Hexagonal Y2GaP3 from first principles

This crystal was built from Sc2GaP3 (P-6m2; itself a randomly generated crystal) by replacing Sc by Y.

Method
We optimised the atoms and lattice with plane-wave LDA, keeping the symmetry. For comparison we relaxed it with the machine-learned potential PET-OMat-S and r2SCAN.

Computing times, on virtual CPUs of a shared Intel Xeon (Granite Rapids) server
Method | k-points | One run
LDA | 12×12×4 | 47 s on 1 CPU
r2SCAN | 12×12×4 | 56 s on 1 CPU
PET-OMat-S | n/a | under 1 s on 1 CPU
One run is the wall time to compute the 6-atom cell from scratch, at fixed geometry with those k-points, plus any analysis of its bands, orbitals and charges, which differs between methods.

A machine-learned potential finds that this structure, once disturbed, distorts and gains at least 123 meV per atom. The density of states is a broadened average over interpolated bands, and can be 20% or more from the value at the Fermi level itself. The orbitals' densities at the program's own Fermi level add up to more than the LDA density of states. Two such values in three are over 10% too low, and some by half. LDA: This metal's shear constants change too much with the k-mesh or smearing to give. The formation energy's elemental references include orthorhombic P.

Structure
{"space_group": "P-6m2 (No. 187)", "abc_angstrom": [3.798, 3.798, 9.684], "angles": [90, 90, 120], "sites": [["P", "2h", 0.3333, 0.6667, 0.3498], ["P", "1a", 0, 0, 0], ["Y", "2i", 0.6667, 0.3333, 0.1794], ["Ga", "1f", 0.6667, 0.3333, 0.5]]}

Properties
Property | Method and value
Formation energy (eV/atom) | LDA gives −0.914, PET-OMat-S gives −0.870, r2SCAN gives −0.999
Volume per atom (Å³) | LDA gives 20.16, PET-OMat-S gives 21.41, r2SCAN gives 21.41
Density of states at E_F (states/eV per atom) | LDA gives 0.32, r2SCAN gives 0.23

It has no band gap in LDA, and the states at the Fermi level are mainly P p and Y d.

Stability
At 0 K, LDA finds it unstable against strain.